Relaxed structures from a DFT study of PO adsorbed on Ru/Si-terminated CsCl-type RuSi(110)

They can include metastable forms and reference structures, such as a clean host or a free molecule. Learned potentials proposed many of the starting structures, and made any amorphous part.

A slab (OPRu32Si32), relaxed in rev-vdW-DF2 with the first 32 atoms held:
66
Lattice="10.1525 0 0 -3.3842 9.5719 0 0 0 22.5" pbc="T T F"
Ru 0.846 1.196 6
Si 3.384 1.196 6
Ru 5.922 1.196 6
Si 8.46 1.196 6
Si 0 3.59 6
Ru 2.538 3.59 6
Si 5.076 3.59 6
Ru 7.614 3.59 6
Ru -0.846 5.982 6
Si 1.692 5.982 6
Ru 4.23 5.982 6
Si 6.768 5.982 6
Si -1.692 8.375 6
Ru 0.846 8.375 6
Si 3.384 8.375 6
Ru 5.922 8.375 6
Si 0 0 8.072
Ru 2.538 0 8.072
Si 5.076 0 8.072
Ru 7.614 0 8.072
Ru -0.846 2.393 8.072
Si 1.692 2.393 8.072
Ru 4.23 2.393 8.072
Si 6.768 2.393 8.072
Si -1.692 4.786 8.072
Ru 0.846 4.786 8.072
Si 3.384 4.786 8.072
Ru 5.922 4.786 8.072
Ru -2.538 7.179 8.072
Si 0 7.179 8.072
Ru 2.538 7.179 8.072
Si 5.076 7.179 8.072
Ru 0.823 1.215 10.124
Ru 5.946 1.178 10.125
Si 0.028 3.628 10.143
Ru 2.536 3.59 10.087
Ru 7.64 3.573 10.125
Ru -0.845 5.98 10.087
Ru 4.229 5.985 10.087
Si 3.357 8.337 10.143
Ru 0.848 8.376 10.087
Ru 5.897 8.391 10.124
Si 3.384 1.197 10.179
Si 8.461 1.196 10.207
Si 5.061 3.6 10.176
Si 1.692 5.982 10.178
Si 6.768 5.982 10.18
Si -1.677 8.365 10.177
Ru 4.201 2.4 12.123
Ru 0.845 4.784 12.121
Ru 5.906 4.812 12.123
Ru -2.522 7.154 12.123
Ru 2.539 7.181 12.121
Ru -0.817 9.566 12.123
Ru 7.633 0.024 12.228
Ru 9.29 2.368 12.228
Si 6.668 2.464 12.188
Si -3.284 9.502 12.188
Si 5.088 0.006 12.302
Si 1.681 2.388 12.301
Si 3.383 4.787 12.285
Si 8.459 4.773 12.302
Si 0.001 7.178 12.285
Si 5.077 7.192 12.301
P 8.453 1.202 13.979
O 8.439 1.212 15.46

A slab (OPRu32Si32), relaxed in rev-vdW-DF2 with the first 32 atoms held:
66
Lattice="10.1525 0 0 -3.3842 9.5719 0 0 0 22.5" pbc="T T F"
Ru 0.846 1.196 6
Si 3.384 1.196 6
Ru 5.922 1.196 6
Si 8.46 1.196 6
Si 0 3.59 6
Ru 2.538 3.59 6
Si 5.076 3.59 6
Ru 7.614 3.59 6
Ru -0.846 5.982 6
Si 1.692 5.982 6
Ru 4.23 5.982 6
Si 6.768 5.982 6
Si -1.692 8.375 6
Ru 0.846 8.375 6
Si 3.384 8.375 6
Ru 5.922 8.375 6
Si 0 0 8.072
Ru 2.538 0 8.072
Si 5.076 0 8.072
Ru 7.614 0 8.072
Ru -0.846 2.393 8.072
Si 1.692 2.393 8.072
Ru 4.23 2.393 8.072
Si 6.768 2.393 8.072
Si -1.692 4.786 8.072
Ru 0.846 4.786 8.072
Si 3.384 4.786 8.072
Ru 5.922 4.786 8.072
Ru -2.538 7.179 8.072
Si 0 7.179 8.072
Ru 2.538 7.179 8.072
Si 5.076 7.179 8.072
Ru 0.845 1.187 10.089
Ru 5.924 1.2 10.09
Si -0.02 3.558 10.143
Ru 2.492 3.592 10.088
Ru 7.627 3.575 10.08
Ru -0.845 5.988 10.094
Ru 4.238 6.005 10.081
Ru 0.881 8.358 10.122
Si 3.405 8.39 10.135
Ru 5.928 8.384 10.088
Si 3.381 1.206 10.174
Si 8.462 1.184 10.187
Si 5.057 3.605 10.197
Si 6.769 5.987 10.162
Si -1.705 8.389 10.183
Si 1.708 5.952 10.251
Ru 2.55 0.035 12.125
Ru -0.825 2.38 12.122
Ru 4.229 2.407 12.126
Ru 6.004 4.773 12.124
Ru 7.567 7.189 12.128
Ru 4.194 9.521 12.118
Si 10.151 0.001 12.245
Si 6.78 2.365 12.217
Ru 0.725 4.83 12.232
Ru 2.546 7.088 12.237
Si -0.095 7.247 12.154
Si 1.729 2.488 12.291
Si 8.454 4.776 12.332
Si 5.034 7.101 12.306
Si 1.69 9.558 12.313
Si 3.735 4.707 12.878
P 1.836 5.815 14.062
O 3.15 4.863 14.477

A slab (OPRu32Si32), relaxed in rev-vdW-DF2 with the first 32 atoms held:
66
Lattice="10.1525 0 0 -3.3842 9.5719 0 0 0 22.5" pbc="T T F"
Ru 0.846 1.196 6
Si 3.384 1.196 6
Ru 5.922 1.196 6
Si 8.46 1.196 6
Si 0 3.59 6
Ru 2.538 3.59 6
Si 5.076 3.59 6
Ru 7.614 3.59 6
Ru -0.846 5.982 6
Si 1.692 5.982 6
Ru 4.23 5.982 6
Si 6.768 5.982 6
Si -1.692 8.375 6
Ru 0.846 8.375 6
Si 3.384 8.375 6
Ru 5.922 8.375 6
Si 0 0 8.072
Ru 2.538 0 8.072
Si 5.076 0 8.072
Ru 7.614 0 8.072
Ru -0.846 2.393 8.072
Si 1.692 2.393 8.072
Ru 4.23 2.393 8.072
Si 6.768 2.393 8.072
Si -1.692 4.786 8.072
Ru 0.846 4.786 8.072
Si 3.384 4.786 8.072
Ru 5.922 4.786 8.072
Ru -2.538 7.179 8.072
Si 0 7.179 8.072
Ru 2.538 7.179 8.072
Si 5.076 7.179 8.072
Ru 0.838 1.193 10.089
Si 3.362 1.167 10.143
Ru 5.927 1.2 10.094
Ru 2.556 3.547 10.089
Ru 7.587 3.618 10.122
Ru -0.843 5.986 10.089
Ru 4.248 5.997 10.08
Si 6.775 6.007 10.135
Ru 0.829 8.382 10.08
Ru 5.929 8.384 10.088
Si 8.477 1.189 10.183
Si 0.01 3.59 10.175
Si 1.713 5.969 10.196
Si -1.705 8.373 10.187
Si 3.388 8.377 10.162
Si 5.042 3.594 10.251
Ru 2.519 0.016 12.122
Ru -0.818 2.415 12.124
Ru 0.859 4.789 12.125
Ru 7.578 7.128 12.118
Ru 2.499 7.251 12.124
Ru 4.255 9.53 12.128
Si 0.002 -0.001 12.245
Ru 4.311 2.294 12.232
Si 6.864 2.327 12.154
Ru 5.832 4.763 12.237
Si -0.03 7.181 12.218
Si 1.769 2.459 12.291
Si 8.449 4.78 12.314
Si 5.017 7.114 12.306
Si 1.685 9.563 12.331
Si 3.196 5.089 12.875
P 4.872 3.668 14.063
O 3.535 4.589 14.475

A slab (OPRu32Si32), relaxed in rev-vdW-DF2 with the first 32 atoms held:
66
Lattice="10.1525 0 0 -3.3842 9.5719 0 0 0 22.5" pbc="T T F"
Ru 0.846 1.196 6
Si 3.384 1.196 6
Ru 5.922 1.196 6
Si 8.46 1.196 6
Si 0 3.59 6
Ru 2.538 3.59 6
Si 5.076 3.59 6
Ru 7.614 3.59 6
Ru -0.846 5.982 6
Si 1.692 5.982 6
Ru 4.23 5.982 6
Si 6.768 5.982 6
Si -1.692 8.375 6
Ru 0.846 8.375 6
Si 3.384 8.375 6
Ru 5.922 8.375 6
Si 0 0 8.072
Ru 2.538 0 8.072
Si 5.076 0 8.072
Ru 7.614 0 8.072
Ru -0.846 2.393 8.072
Si 1.692 2.393 8.072
Ru 4.23 2.393 8.072
Si 6.768 2.393 8.072
Si -1.692 4.786 8.072
Ru 0.846 4.786 8.072
Si 3.384 4.786 8.072
Ru 5.922 4.786 8.072
Ru -2.538 7.179 8.072
Si 0 7.179 8.072
Ru 2.538 7.179 8.072
Si 5.076 7.179 8.072
Ru 0.831 1.189 10.093
Ru 5.928 1.193 10.086
Ru 2.527 3.58 10.084
Ru 7.603 3.59 10.088
Ru -0.856 5.981 10.081
Ru 4.221 5.968 10.068
Ru 0.851 8.37 10.072
Si 3.391 1.203 10.166
Si 8.442 1.193 10.211
Si -0.001 3.594 10.169
Si 5.07 3.594 10.168
Si 1.69 5.97 10.162
Si 6.774 5.966 10.186
Ru 5.931 8.347 10.182
Si -1.68 8.37 10.202
Si 3.389 8.375 10.183
Ru 2.588 0.022 12.104
Ru 4.233 2.413 12.113
Ru -0.849 2.453 12.12
Ru 0.847 4.783 12.12
Ru 5.888 4.789 12.125
Ru 2.517 7.153 12.088
Ru 7.513 0.027 12.151
Si 0.075 0.188 12.246
Ru -2.486 7.163 12.209
Si 5.062 0.016 12.265
Si 1.714 2.427 12.297
Si 6.763 2.386 12.253
Si -1.704 4.829 12.278
Si 3.359 4.777 12.306
Si 5.036 7.094 12.346
Si 0.008 7.187 12.255
O 5.044 7.997 13.832
P 6.744 8.299 14.049
